Relaxed point defects in TeZnGeO6 (P-31c)

Each is one defect in a periodic cell, named by the atoms that it adds and removes. Nearby atoms may have rearranged, and its site needn't be the most stable one. Unless it was free, the lattice is the bulk crystal's, which may come from another functional.

One interstitial Ge atom (Ge9O48Te8Zn8, charge +4), loosely relaxed in r2SCAN:
73
Lattice="-9.8504 0 0 -4.9252 -8.5307 0 -4.9252 0 8.5851" pbc="T T T"
Te -9.84 -0.026 0.01
Ge -9.841 -5.712 0.25
O -8.236 -8.449 1
O -10.654 -7.158 1.05
O -5.859 -7.193 1.039
O -13.034 -5.722 1.007
O -10.689 -4.276 1.049
O -8.26 -2.932 1.023
O -10.547 -1.517 1.044
O -13.13 -8.404 1.063
O -8.184 -5.681 1.062
O -5.718 -4.195 1.073
O -3.364 -2.897 1.092
O -5.668 -1.503 1.078
Zn -4.924 -5.755 2.133
Ge -9.816 -2.882 2.136
Zn -7.4 -1.391 2.142
Zn -2.422 -1.41 2.121
Ge -12.299 -7.09 2.158
Ge -7.41 -7.138 2.152
Ge -4.919 -2.861 2.178
O -16.378 -8.45 3.189
O -11.429 -8.418 3.202
O -8.944 -7.312 3.198
O -13.87 -7.197 3.227
O -11.666 -5.657 3.165
O -6.692 -5.709 3.187
O -13.963 -4.201 3.214
O -8.937 -4.147 3.194
O -11.401 -2.947 3.179
O -6.488 -2.895 3.185
O -9.105 -1.492 3.209
O -4.159 -1.508 3.216
Zn -9.851 -5.736 3.745
Te -9.839 -0.052 4.236
Te -12.366 -4.216 4.254
Te -7.334 -4.217 4.254
Te -4.907 -0.122 4.293
O -15.548 -7.134 5.3
O -10.513 -7.074 5.31
O -13.155 -5.631 5.329
O -8.274 -5.588 5.346
O -10.697 -4.454 5.287
O -5.749 -4.32 5.336
O -8.066 -2.816 5.338
O -10.762 -1.363 5.315
O -13.064 -2.866 5.413
O -5.815 -1.414 5.356
O -8.267 -0.084 5.393
O -3.301 -0.136 5.355
Ge -14.772 -5.731 6.092
Zn -9.843 -2.871 6.226
Zn -17.249 -7.142 6.421
Zn -12.28 -7.124 6.424
Ge -12.306 -1.423 6.418
Ge -7.376 -1.425 6.415
Ge -9.85 -5.724 6.545
Zn -14.776 -2.853 6.564
O -9.102 -7.099 7.521
O -11.435 -5.615 7.523
O -9.044 -4.337 7.479
O -11.523 -2.82 7.454
O -6.687 -2.842 7.528
O -13.849 -1.362 7.525
O -8.949 -1.434 7.472
O -11.435 -0.118 7.509
O -6.516 -0.11 7.48
O -14.139 -7.01 7.558
O -16.227 -5.587 7.562
O -13.938 -4.5 7.584
Te -12.182 -4.189 8.575
Te -7.512 -4.207 8.58
Te -9.837 -0.179 8.559

One interstitial Ge atom (Ge9O48Te8Zn8, charge +2), loosely relaxed in r2SCAN:
73
Lattice="-9.8504 0 0 -4.9252 -8.5307 0 -4.9252 0 8.5851" pbc="T T T"
Te -7.373 -4.28 0.003
Te -2.463 -4.257 0.003
Te -4.939 -0.007 0.002
O -13.306 -8.461 1.031
O -8.267 -8.428 1.043
O -5.718 -7.298 1.046
O -10.759 -7.168 1.039
O -8.119 -5.75 1.025
O -3.378 -2.906 1.033
O -13.014 -5.693 1.06
O -10.686 -4.157 1.054
O -5.764 -4.166 1.064
O -8.272 -2.96 1.06
O -5.648 -1.463 1.053
O -10.515 -1.315 1.052
Ge -7.496 -7.091 2.139
Ge -12.234 -7.022 2.148
Zn -9.846 -5.682 2.127
Zn -4.921 -5.611 2.139
Ge -9.816 -2.946 2.144
Ge -4.928 -2.85 2.149
Zn -7.317 -1.475 2.123
Zn -2.538 -1.468 2.121
Ge -9.855 -0.005 2.302
O -16.46 -8.423 3.062
O -13.833 -7.147 3.067
O -9.099 -1.506 3.069
O -11.478 -8.423 3.198
O -9.002 -7.172 3.227
O -11.547 -5.688 3.24
O -6.671 -5.736 3.19
O -8.993 -4.211 3.229
O -13.908 -4.146 3.212
O -11.403 -2.902 3.201
O -6.479 -2.932 3.23
O -4.227 -1.449 3.216
Te -12.309 -4.253 4.286
Te -7.38 -4.273 4.284
Te -4.934 -0.008 4.287
Te -9.842 -0.009 4.895
O -13.234 -5.609 5.345
O -8.279 -5.609 5.335
O -13.044 -2.83 5.342
O -10.563 -7.095 5.371
O -5.787 -4.37 5.351
O -10.711 -4.336 5.362
O -8.122 -2.812 5.355
O -5.795 -1.351 5.369
O -3.293 -0.12 5.361
O -15.581 -6.932 5.501
O -10.776 -1.542 5.515
O -8.054 -0.079 5.483
Ge -9.853 -5.647 6.347
Zn -14.785 -2.893 6.314
Zn -17.259 -7.073 6.461
Zn -12.3 -7.016 6.468
Ge -14.775 -5.62 6.523
Ge -12.338 -1.486 6.455
Ge -7.355 -1.488 6.45
Zn -9.828 -2.904 6.619
O -14.073 -7.102 7.497
O -9.093 -7.022 7.453
O -16.347 -5.57 7.545
O -11.368 -5.626 7.539
O -8.983 -4.404 7.512
O -13.91 -4.341 7.522
O -11.616 -2.845 7.548
O -6.626 -2.796 7.546
O -13.894 -1.446 7.464
O -8.961 -1.326 7.494
O -11.492 -0.113 7.52
O -6.583 -0.09 7.484
Te -9.837 -8.528 8.25

One interstitial Ge atom (Ge9O48Te8Zn8, charge +3, atomic moments summing to 0.9 μB), loosely relaxed in r2SCAN:
73
Lattice="-9.8504 0 0 -4.9252 -8.5307 0 -4.9252 0 8.5851" pbc="T T T"
Te -12.313 -4.267 0.007
Te -7.377 -4.267 0.007
Te -4.929 -0.008 0.009
O -13.303 -8.455 1.03
O -5.735 -7.296 1.044
O -10.752 -7.174 1.043
O -8.119 -5.742 1.027
O -3.376 -2.915 1.037
O -10.52 -1.326 1.05
O -8.239 -8.43 1.061
O -13.027 -5.722 1.078
O -10.69 -4.167 1.059
O -5.772 -4.157 1.067
O -8.284 -2.928 1.078
O -5.641 -1.459 1.055
Zn -9.845 -5.684 2.129
Zn -4.921 -5.604 2.141
Zn -7.313 -1.479 2.141
Zn -2.541 -1.473 2.135
Ge -7.489 -7.078 2.15
Ge -12.227 -7.034 2.161
Ge -9.83 -2.95 2.155
Ge -4.925 -2.849 2.15
Ge -9.854 -0.006 2.228
O -16.385 -8.42 3.132
O -13.87 -7.208 3.132
O -9.141 -1.446 3.134
O -11.482 -8.428 3.199
O -8.989 -7.175 3.234
O -11.555 -5.7 3.25
O -6.663 -5.737 3.189
O -8.995 -4.202 3.233
O -13.91 -4.15 3.217
O -11.405 -2.9 3.201
O -6.478 -2.93 3.24
O -4.223 -1.45 3.222
Te -12.312 -4.254 4.289
Te -7.38 -4.274 4.287
Te -4.931 -0.008 4.288
Te -9.838 -0.004 4.844
O -13.239 -5.612 5.346
O -8.278 -5.611 5.335
O -13.034 -2.821 5.343
O -10.566 -7.098 5.375
O -15.567 -6.953 5.445
O -5.786 -4.383 5.356
O -10.709 -4.328 5.36
O -8.132 -2.811 5.352
O -5.802 -1.345 5.375
O -8.073 -0.084 5.432
O -3.291 -0.115 5.364
O -10.763 -1.514 5.457
Ge -9.856 -5.642 6.346
Zn -14.784 -2.896 6.31
Ge -12.331 -1.473 6.447
Ge -7.364 -1.502 6.446
Zn -17.25 -7.07 6.457
Zn -12.301 -7.011 6.463
Ge -14.768 -5.622 6.524
Zn -9.832 -2.905 6.617
O -14.073 -7.112 7.48
O -9.093 -7.018 7.453
O -16.342 -5.591 7.545
O -11.371 -5.614 7.535
O -8.981 -4.407 7.518
O -13.91 -4.335 7.526
O -11.611 -2.823 7.545
O -6.629 -2.806 7.542
O -13.892 -1.448 7.462
O -8.962 -1.321 7.481
O -11.477 -0.112 7.501
O -6.608 -0.09 7.476
Te -9.848 -8.53 8.211

O in place of one Zn atom (Ge8O49Te8Zn7, charge +2), loosely relaxed in r2SCAN:
72
Lattice="-9.8504 0 0 -4.9252 -8.5307 0 -4.9252 0 8.5851" pbc="T T T"
Te -4.928 -0.011 0.02
O -12.921 -5.711 1.017
O -5.771 -4.195 1.024
O -10.674 -4.121 1.043
O -10.555 -1.42 1.049
O -13.193 -8.428 1.069
O -8.21 -8.375 1.11
O -10.76 -7.199 1.077
O -5.814 -6.972 1.109
O -8.12 -5.697 1.115
O -8.277 -2.888 1.065
O -3.351 -2.927 1.056
O -5.618 -1.489 1.075
O -5.112 -6.147 1.753
Ge -12.339 -7.076 2.146
Zn -9.901 -5.64 2.09
Zn -2.493 -1.413 2.138
Ge -4.893 -2.966 2.177
Ge -9.838 -2.824 2.169
Zn -7.336 -1.428 2.152
Ge -7.544 -7.048 2.31
O -16.357 -8.38 3.134
O -11.517 -8.428 3.225
O -13.9 -7.144 3.209
O -11.577 -5.728 3.22
O -13.896 -4.187 3.242
O -9.022 -4.147 3.231
O -6.488 -2.964 3.211
O -11.412 -2.901 3.202
O -4.233 -1.453 3.232
O -9.117 -1.422 3.209
O -9.073 -7.152 3.279
O -6.773 -5.754 3.353
Te -14.774 -8.528 4.291
Te -12.325 -4.268 4.264
Te -7.419 -4.258 4.308
Te -4.968 -0.025 4.299
O -10.728 -1.356 5.322
O -15.502 -7.106 5.367
O -10.599 -7.117 5.4
O -13.201 -5.62 5.367
O -8.314 -5.606 5.402
O -10.724 -4.384 5.37
O -5.791 -4.386 5.361
O -13.013 -2.818 5.351
O -8.127 -2.801 5.364
O -5.847 -1.358 5.379
O -8.241 -0.083 5.36
O -3.313 -0.099 5.353
Zn -14.77 -2.898 6.344
Zn -17.229 -7.111 6.433
Ge -14.764 -5.708 6.423
Ge -9.883 -5.706 6.432
Ge -12.267 -1.44 6.383
Ge -7.398 -1.42 6.443
Zn -12.334 -7.11 6.455
Zn -9.842 -2.868 6.453
O -13.83 -1.455 7.449
O -14.058 -7.089 7.531
O -9.11 -7.111 7.536
O -16.323 -5.607 7.496
O -13.916 -4.38 7.511
O -9 -4.39 7.524
O -11.568 -2.837 7.495
O -6.649 -2.8 7.495
O -8.937 -1.34 7.521
O -11.467 -0.129 7.512
O -11.41 -5.66 7.568
O -6.497 -0.085 7.562
Te -14.66 -0.144 8.465
Te -12.332 -4.254 8.582
Te -7.364 -4.239 8.56

O in place of one Zn atom (Ge8O49Te8Zn7, charge -2), loosely relaxed in r2SCAN:
72
Lattice="-9.8504 0 0 -4.9252 -8.5307 0 -4.9252 0 8.5851" pbc="T T T"
Te -9.858 -8.514 0.007
Te -12.299 -4.294 0.016
Te -7.364 -4.242 0.007
O -5.728 -7.26 0.859
O -5.745 -4.083 0.928
O -13.124 -8.444 1.033
O -8.187 -8.436 1.012
O -13.031 -5.704 1.02
O -10.544 -1.475 1.03
O -10.751 -7.172 1.058
O -8.093 -5.699 1.079
O -10.667 -4.187 1.071
O -8.269 -2.902 1.063
O -3.332 -2.932 1.072
O -5.603 -1.446 1.06
Ge -7.179 -7.128 1.935
Ge -12.406 -7.041 2.115
Ge -4.899 -2.997 2.142
Ge -9.84 -2.842 2.126
Zn -7.324 -1.404 2.125
Zn -2.485 -1.422 2.148
Zn -9.803 -5.738 2.209
O -6.071 -5.845 2.648
O -16.337 -8.441 3.158
O -11.455 -8.41 3.196
O -8.912 -7.25 3.16
O -11.583 -5.705 3.209
O -9.003 -4.134 3.236
O -6.501 -2.982 3.194
O -11.397 -2.898 3.206
O -9.085 -1.461 3.193
O -4.221 -1.493 3.199
O -13.822 -7.225 3.255
O -13.891 -4.182 3.256
O -6.936 -5.839 3.786
Te -14.725 -8.522 4.244
Te -4.916 -0.001 4.232
Te -12.312 -4.253 4.266
Te -7.445 -4.139 4.405
O -10.557 -7.076 5.333
O -13.012 -2.795 5.343
O -5.813 -1.36 5.322
O -10.703 -1.34 5.324
O -3.284 -0.104 5.309
O -15.429 -7.123 5.399
O -13.199 -5.592 5.369
O -10.716 -4.354 5.367
O -5.768 -4.294 5.42
O -8.164 -2.723 5.396
O -8.21 -0.109 5.365
O -8.349 -5.52 5.457
Zn -17.219 -7.081 6.344
Zn -12.307 -7.109 6.383
Ge -14.754 -5.669 6.436
Zn -14.75 -2.83 6.431
Ge -12.271 -1.404 6.374
Ge -9.866 -5.693 6.479
Zn -9.868 -2.841 6.522
Ge -7.368 -1.391 6.466
O -9.075 -7.121 7.436
O -14.023 -7.062 7.53
O -16.316 -5.619 7.493
O -11.432 -5.613 7.5
O -13.9 -4.351 7.524
O -8.991 -4.348 7.533
O -11.607 -2.783 7.484
O -6.673 -2.822 7.515
O -13.837 -1.368 7.466
O -8.949 -1.325 7.519
O -11.45 -0.09 7.482
O -6.494 -0.116 7.456
Te -14.707 -0.042 8.526

O in place of one Zn atom (Ge8O49Te8Zn7, charge +1, atomic moments summing to 0.9 μB), loosely relaxed in r2SCAN:
72
Lattice="-9.8504 0 0 -4.9252 -8.5307 0 -4.9252 0 8.5851" pbc="T T T"
Te -4.926 -0.011 0.018
O -12.927 -5.742 0.995
O -5.792 -4.185 1.036
O -10.688 -4.118 1.042
O -10.559 -1.415 1.049
O -13.198 -8.434 1.075
O -8.209 -8.366 1.111
O -10.758 -7.205 1.079
O -5.801 -6.976 1.105
O -8.128 -5.702 1.091
O -8.285 -2.894 1.072
O -3.357 -2.931 1.062
O -5.613 -1.483 1.077
O -5.075 -6.146 1.719
Zn -9.9 -5.634 2.089
Zn -2.499 -1.411 2.137
Ge -12.33 -7.079 2.157
Ge -4.905 -2.971 2.184
Ge -9.849 -2.825 2.17
Zn -7.339 -1.433 2.154
Ge -7.539 -7.03 2.311
O -16.345 -8.372 3.127
O -11.509 -8.428 3.233
O -13.887 -7.155 3.222
O -11.58 -5.719 3.219
O -13.898 -4.202 3.237
O -9.026 -4.146 3.233
O -11.418 -2.895 3.21
O -6.489 -2.945 3.229
O -4.233 -1.454 3.233
O -9.125 -1.42 3.213
O -9.073 -7.156 3.278
O -6.757 -5.721 3.311
Te -14.772 -8.528 4.297
Te -12.327 -4.272 4.269
Te -7.413 -4.266 4.308
Te -4.963 -0.026 4.311
O -13.016 -2.82 5.348
O -10.726 -1.358 5.326
O -3.31 -0.105 5.348
O -15.501 -7.104 5.36
O -10.596 -7.115 5.399
O -13.202 -5.626 5.37
O -8.312 -5.618 5.391
O -10.728 -4.382 5.373
O -5.789 -4.392 5.357
O -8.127 -2.807 5.368
O -5.844 -1.354 5.387
O -8.241 -0.088 5.365
Zn -14.777 -2.902 6.338
Zn -17.225 -7.11 6.438
Ge -14.769 -5.703 6.426
Ge -9.867 -5.699 6.427
Ge -12.269 -1.443 6.384
Ge -7.398 -1.426 6.443
Zn -12.33 -7.106 6.452
Zn -9.842 -2.871 6.459
O -14.059 -7.093 7.527
O -9.116 -7.114 7.534
O -16.325 -5.607 7.503
O -13.917 -4.375 7.51
O -9.005 -4.386 7.528
O -11.576 -2.829 7.502
O -6.647 -2.797 7.5
O -13.83 -1.46 7.451
O -8.935 -1.339 7.525
O -11.467 -0.127 7.512
O -11.402 -5.657 7.571
O -6.503 -0.084 7.565
Te -14.662 -0.145 8.457
Te -12.331 -4.25 8.581
Te -7.374 -4.242 8.554

O in place of one Zn atom (Ge8O49Te8Zn7, charge -1, atomic moments summing to 0.9 μB), loosely relaxed in r2SCAN:
72
Lattice="-9.8504 0 0 -4.9252 -8.5307 0 -4.9252 0 8.5851" pbc="T T T"
Te -12.301 -4.296 0.01
Te -4.956 -0.008 0
O -8.239 -8.497 1.022
O -5.827 -7.246 0.978
O -13.035 -5.693 1.032
O -5.77 -4.127 0.983
O -3.349 -2.92 1.033
O -10.565 -1.475 1.05
O -13.164 -8.42 1.057
O -10.763 -7.192 1.057
O -8.056 -5.722 1.101
O -10.673 -4.181 1.069
O -8.266 -2.922 1.064
O -5.636 -1.469 1.061
Ge -7.342 -7.217 2.002
Ge -12.422 -7.032 2.135
Ge -4.901 -2.96 2.136
Ge -9.825 -2.843 2.121
Zn -7.342 -1.391 2.126
Zn -9.839 -5.731 2.152
Zn -2.468 -1.479 2.175
O -5.593 -5.504 2.746
O -16.368 -8.447 3.191
O -11.459 -8.404 3.207
O -8.91 -7.217 3.173
O -11.579 -5.707 3.22
O -8.981 -4.167 3.226
O -13.784 -4.063 3.243
O -6.497 -2.967 3.207
O -11.346 -2.902 3.23
O -9.085 -1.463 3.201
O -4.224 -1.464 3.199
O -13.852 -7.224 3.275
O -6.777 -5.811 3.311
Te -12.276 -4.245 4.288
Te -9.816 -0.009 4.268
Te -4.927 -0.007 4.253
Te -7.441 -4.164 4.377
O -10.55 -7.073 5.335
O -8.283 -5.601 5.343
O -5.773 -4.356 5.337
O -5.822 -1.362 5.34
O -10.728 -1.336 5.347
O -3.307 -0.098 5.332
O -15.485 -7.085 5.352
O -13.198 -5.59 5.363
O -10.672 -4.358 5.366
O -13.01 -2.797 5.372
O -8.15 -2.754 5.385
O -8.222 -0.112 5.376
Zn -17.227 -7.108 6.412
Zn -12.308 -7.107 6.39
Ge -14.758 -5.697 6.43
Zn -14.758 -2.843 6.433
Ge -12.311 -1.409 6.41
Ge -9.844 -5.698 6.452
Zn -9.87 -2.838 6.506
Ge -7.376 -1.4 6.469
O -14.046 -7.088 7.519
O -9.111 -7.096 7.48
O -16.325 -5.613 7.479
O -11.423 -5.615 7.489
O -13.918 -4.375 7.525
O -8.973 -4.371 7.482
O -11.604 -2.796 7.501
O -6.664 -2.834 7.497
O -13.875 -1.344 7.5
O -8.966 -1.344 7.514
O -11.476 -0.102 7.498
O -6.528 -0.101 7.481
Te -12.292 -4.262 8.576
Te -14.768 -0.008 8.574

O in place of one Te atom (Ge8O49Te7Zn8, charge +2, atomic moments summing to 3.4 μB), loosely relaxed in r2SCAN:
72
Lattice="-9.8504 0 0 -4.9252 -8.5307 0 -4.9252 0 8.5851" pbc="T T T"
O -14.514 -8.296 0.629
O -8.194 -8.403 1.043
O -13.174 -8.309 0.966
O -5.367 -7.29 0.958
O -8.308 -2.896 1.004
O -10.775 -7.201 1.078
O -8.067 -5.772 1.057
O -13.053 -5.739 1.059
O -10.716 -4.225 1.054
O -5.78 -4.184 1.093
O -3.382 -2.93 1.065
O -10.72 -1.659 1.07
O -5.675 -1.433 1.08
Zn -9.858 -5.683 2.082
Ge -9.877 -2.917 2.145
Ge -4.93 -2.837 2.126
Zn -7.405 -1.441 2.141
Ge -12.269 -7.043 2.229
Zn -4.922 -5.629 2.247
Zn -2.489 -1.453 2.176
Ge -7.551 -7.091 2.271
O -16.345 -8.382 3.062
O -9.197 -1.373 3.054
O -11.505 -8.448 3.24
O -13.887 -7.19 3.171
O -6.67 -5.732 3.212
O -8.975 -4.166 3.185
O -13.929 -4.147 3.231
O -11.428 -2.958 3.239
O -6.487 -2.889 3.227
O -4.212 -1.431 3.216
O -9.056 -7.174 3.273
O -11.56 -5.706 3.265
Te -14.773 -8.513 4.277
Te -12.334 -4.265 4.31
Te -7.368 -4.24 4.283
Te -4.97 -0.035 4.327
O -15.513 -7.074 5.319
O -8.266 -5.563 5.295
O -8.133 -2.788 5.33
O -10.757 -1.347 5.283
O -8.272 -0.108 5.32
O -10.562 -7.127 5.435
O -13.207 -5.646 5.359
O -10.706 -4.354 5.359
O -5.763 -4.338 5.36
O -13.034 -2.842 5.356
O -5.831 -1.336 5.438
O -3.343 -0.131 5.37
Zn -17.217 -7.111 6.372
Ge -14.782 -5.682 6.436
Ge -9.833 -5.627 6.379
Zn -9.856 -2.84 6.429
Ge -12.277 -1.462 6.405
Ge -7.455 -1.431 6.432
Zn -12.319 -7.102 6.496
Zn -14.778 -2.85 6.505
O -9.044 -6.957 7.354
O -14.09 -7.085 7.507
O -16.35 -5.608 7.494
O -13.907 -4.397 7.526
O -8.995 -4.338 7.503
O -11.554 -2.835 7.512
O -13.801 -1.42 7.451
O -9 -1.356 7.519
O -11.467 -0.114 7.496
O -6.646 -0.13 7.466
O -11.365 -5.645 7.565
O -6.677 -2.797 7.556
Te -14.798 -8.529 8.571
Te -12.288 -4.275 8.57
Te -7.402 -4.278 8.574

O in place of one Te atom (Ge8O49Te7Zn8, charge +4, atomic moments summing to 3.4 μB), loosely relaxed in r2SCAN:
72
Lattice="-9.8504 0 0 -4.9252 -8.5307 0 -4.9252 0 8.5851" pbc="T T T"
Te -2.49 -4.26 0
Te -4.944 -0.005 0
O -14.51 -8.311 0.627
O -5.376 -7.296 0.945
O -13.179 -8.321 0.978
O -10.716 -4.211 1.047
O -8.307 -2.892 1.002
O -8.189 -8.41 1.051
O -10.78 -7.202 1.076
O -8.064 -5.769 1.055
O -13.05 -5.735 1.06
O -5.773 -4.184 1.086
O -3.385 -2.92 1.078
O -10.732 -1.629 1.094
O -5.679 -1.437 1.086
Zn -9.858 -5.685 2.075
Ge -9.86 -2.914 2.148
Ge -4.938 -2.84 2.133
Zn -7.403 -1.436 2.146
Ge -12.268 -7.045 2.237
Zn -4.911 -5.635 2.216
Zn -2.506 -1.448 2.196
Ge -7.545 -7.089 2.27
O -16.351 -8.384 3.07
O -9.19 -1.379 3.058
O -13.89 -7.182 3.182
O -6.653 -5.728 3.211
O -13.933 -4.158 3.242
O -8.975 -4.176 3.177
O -11.425 -2.957 3.227
O -6.484 -2.888 3.235
O -4.213 -1.438 3.231
O -11.5 -8.446 3.254
O -9.05 -7.169 3.278
O -11.553 -5.709 3.265
Te -14.776 -8.518 4.262
Te -12.324 -4.269 4.3
Te -7.371 -4.243 4.274
Te -4.964 -0.029 4.324
O -15.527 -7.068 5.333
O -8.269 -5.576 5.283
O -10.7 -4.351 5.347
O -13.034 -2.839 5.34
O -8.131 -2.801 5.329
O -10.759 -1.347 5.277
O -8.271 -0.108 5.318
O -13.208 -5.655 5.371
O -5.766 -4.348 5.378
O -3.348 -0.127 5.398
O -10.557 -7.137 5.47
O -5.825 -1.331 5.463
Zn -17.204 -7.111 6.371
Zn -12.335 -7.099 6.444
Ge -9.834 -5.613 6.374
Zn -9.861 -2.833 6.406
Ge -12.27 -1.463 6.401
Ge -7.473 -1.446 6.417
Ge -14.779 -5.685 6.456
Zn -14.787 -2.858 6.483
O -9.01 -6.945 7.345
O -13.814 -1.458 7.448
O -6.659 -0.092 7.44
O -14.071 -7.091 7.506
O -16.351 -5.609 7.51
O -11.373 -5.648 7.543
O -13.917 -4.387 7.528
O -8.988 -4.335 7.496
O -11.555 -2.839 7.502
O -9.002 -1.361 7.518
O -11.472 -0.115 7.495
O -6.681 -2.773 7.563
Te -12.285 -4.275 8.576

O in place of one Te atom (Ge8O49Te7Zn8, charge -2, atomic moments summing to 1.7 μB), loosely relaxed in r2SCAN:
72
Lattice="-9.8504 0 0 -4.9252 -8.5307 0 -4.9252 0 8.5851" pbc="T T T"
O -10.074 -0.087 0.795
O -5.928 -7.317 1.034
O -13.003 -5.705 1.05
O -10.698 -1.327 1.022
O -8.268 -8.455 1.089
O -12.921 -8.421 1.091
O -10.681 -7.174 1.078
O -8.092 -5.725 1.067
O -5.773 -4.188 1.075
O -10.691 -4.106 1.054
O -8.298 -2.917 1.051
O -3.351 -2.921 1.085
O -5.623 -1.479 1.075
Zn -4.926 -5.759 2.023
Zn -9.841 -5.667 2.127
Zn -7.374 -1.412 2.12
Ge -12.27 -7.13 2.156
Ge -7.439 -7.127 2.187
Ge -4.92 -2.868 2.151
Ge -9.839 -2.845 2.175
Zn -2.513 -1.442 2.216
O -16.406 -8.448 3.219
O -13.921 -7.187 3.172
O -8.962 -7.177 3.242
O -11.579 -5.719 3.2
O -6.646 -5.715 3.197
O -13.931 -4.218 3.193
O -8.983 -4.161 3.21
O -11.413 -2.946 3.222
O -6.499 -2.925 3.198
O -4.213 -1.478 3.242
O -9.167 -1.43 3.168
O -11.418 -8.434 3.259
Te -14.812 -8.511 4.287
Te -12.323 -4.306 4.293
Te -7.353 -4.263 4.294
Te -4.924 -0.015 4.349
O -10.564 -7.063 5.328
O -8.231 -5.565 5.343
O -10.686 -4.405 5.341
O -13.012 -2.895 5.338
O -8.102 -2.789 5.328
O -10.78 -1.359 5.337
O -5.826 -1.387 5.323
O -8.312 -0.095 5.301
O -3.282 -0.104 5.317
O -15.554 -7.071 5.363
O -13.202 -5.674 5.352
O -5.736 -4.336 5.364
Ge -14.778 -5.698 6.423
Ge -9.817 -5.699 6.447
Zn -9.854 -2.852 6.363
Ge -7.409 -1.39 6.436
Zn -12.271 -7.134 6.506
Zn -14.772 -2.787 6.541
Ge -12.33 -1.454 6.454
Zn -17.285 -7.145 6.555
O -6.704 -0.125 7.409
O -14.075 -7.085 7.504
O -9.099 -6.959 7.468
O -16.323 -5.594 7.522
O -11.414 -5.596 7.53
O -13.92 -4.398 7.511
O -9 -4.309 7.505
O -11.54 -2.862 7.509
O -6.696 -2.83 7.514
O -13.783 -1.43 7.452
O -9.019 -1.387 7.494
O -11.424 -0.12 7.519
Te -12.307 -4.267 8.563
Te -7.398 -4.252 8.563
Te -9.838 -0.022 8.572

O in place of one Te atom (Ge8O49Te7Zn8, charge -4, atomic moments summing to 1.8 μB), loosely relaxed in r2SCAN:
72
Lattice="-9.8504 0 0 -4.9252 -8.5307 0 -4.9252 0 8.5851" pbc="T T T"
O -10.082 -0.471 0.585
O -10.693 -1.577 1.047
O -12.951 -8.435 1.11
O -8.27 -8.445 1.09
O -10.673 -7.165 1.068
O -5.98 -7.033 1.084
O -12.98 -5.676 1.074
O -8.182 -5.638 1.077
O -10.691 -4.166 1.069
O -5.785 -4.143 1.072
O -8.29 -2.922 1.082
O -3.34 -2.912 1.097
O -5.616 -1.473 1.079
Zn -4.917 -5.76 1.985
Ge -12.297 -7.163 2.12
Ge -7.393 -7.051 2.119
Zn -7.391 -1.395 2.096
Zn -9.857 -5.699 2.182
Ge -9.829 -2.902 2.187
Ge -4.92 -2.861 2.155
Zn -2.51 -1.406 2.225
O -16.391 -8.44 3.205
O -11.392 -8.43 3.245
O -13.905 -7.169 3.223
O -8.92 -7.168 3.229
O -11.596 -5.747 3.208
O -6.662 -5.646 3.23
O -13.941 -4.225 3.193
O -11.416 -2.965 3.214
O -6.502 -2.895 3.209
O -9.183 -1.452 3.177
O -4.203 -1.482 3.243
O -8.998 -4.164 3.251
Te -14.809 -8.505 4.27
Te -9.839 -8.526 4.344
Te -12.324 -4.322 4.282
Te -7.346 -4.246 4.304
O -10.569 -7.047 5.307
O -10.684 -4.415 5.338
O -12.995 -2.91 5.319
O -8.093 -2.772 5.339
O -10.788 -1.358 5.331
O -5.83 -1.373 5.304
O -8.32 -0.097 5.308
O -3.269 -0.102 5.295
O -15.56 -7.071 5.369
O -13.197 -5.677 5.361
O -8.228 -5.528 5.364
O -5.725 -4.325 5.375
Zn -9.857 -2.849 6.345
Ge -14.777 -5.701 6.426
Zn -12.241 -7.134 6.543
Ge -9.798 -5.703 6.492
Zn -14.773 -2.786 6.493
Ge -12.333 -1.457 6.47
Ge -7.406 -1.374 6.453
Zn -17.306 -7.154 6.58
O -13.773 -1.508 7.421
O -6.722 -0.129 7.436
O -14.07 -7.081 7.505
O -9.08 -6.926 7.472
O -16.318 -5.588 7.517
O -11.441 -5.551 7.504
O -13.922 -4.391 7.498
O -8.994 -4.26 7.52
O -11.519 -2.867 7.506
O -6.689 -2.84 7.51
O -9.037 -1.391 7.494
O -11.406 -0.119 7.506
Te -7.393 -4.255 8.572
Te -12.323 -4.248 8.574
Te -9.834 -0.018 8.582

O in place of one Te atom (Ge8O49Te7Zn8, charge +3, atomic moments summing to 4.3 μB), loosely relaxed in r2SCAN:
72
Lattice="-9.8504 0 0 -4.9252 -8.5307 0 -4.9252 0 8.5851" pbc="T T T"
O -14.511 -8.299 0.624
O -13.184 -8.316 0.968
O -5.366 -7.295 0.96
O -10.715 -4.216 1.044
O -8.307 -2.897 1.004
O -8.195 -8.408 1.053
O -10.777 -7.204 1.077
O -8.065 -5.773 1.055
O -13.049 -5.737 1.062
O -5.779 -4.189 1.09
O -3.38 -2.925 1.072
O -10.728 -1.64 1.092
O -5.676 -1.437 1.087
Zn -9.859 -5.682 2.072
Ge -9.867 -2.921 2.148
Ge -4.934 -2.842 2.125
Zn -7.405 -1.442 2.143
Ge -12.269 -7.04 2.231
Zn -4.916 -5.632 2.243
Zn -2.5 -1.457 2.196
Ge -7.55 -7.091 2.27
O -16.346 -8.383 3.066
O -9.194 -1.373 3.052
O -11.502 -8.447 3.245
O -13.884 -7.191 3.179
O -6.668 -5.731 3.213
O -13.924 -4.151 3.236
O -8.978 -4.174 3.183
O -11.421 -2.955 3.236
O -6.486 -2.891 3.23
O -4.213 -1.434 3.228
O -9.054 -7.169 3.279
O -11.554 -5.707 3.267
Te -14.775 -8.514 4.273
Te -12.324 -4.262 4.307
Te -7.373 -4.243 4.281
Te -4.966 -0.029 4.325
O -15.516 -7.074 5.325
O -8.267 -5.567 5.295
O -13.032 -2.832 5.343
O -8.132 -2.794 5.329
O -10.754 -1.345 5.285
O -8.267 -0.11 5.317
O -10.564 -7.129 5.448
O -13.207 -5.648 5.366
O -10.702 -4.35 5.354
O -5.755 -4.341 5.359
O -3.344 -0.123 5.395
O -5.823 -1.332 5.456
Zn -17.211 -7.111 6.377
Zn -12.333 -7.098 6.449
Ge -14.787 -5.684 6.442
Ge -9.833 -5.613 6.378
Zn -9.857 -2.838 6.422
Ge -12.266 -1.466 6.407
Ge -7.466 -1.442 6.422
Zn -14.785 -2.861 6.481
O -9.03 -6.949 7.35
O -13.814 -1.445 7.44
O -6.652 -0.102 7.44
O -14.077 -7.088 7.506
O -11.374 -5.651 7.55
O -16.36 -5.61 7.489
O -13.917 -4.39 7.522
O -8.998 -4.334 7.507
O -11.556 -2.839 7.511
O -8.996 -1.357 7.521
O -11.472 -0.118 7.503
O -6.675 -2.781 7.56
Te -12.288 -4.277 8.57
Te -7.41 -4.272 8.578
Te -9.87 -0.006 8.577
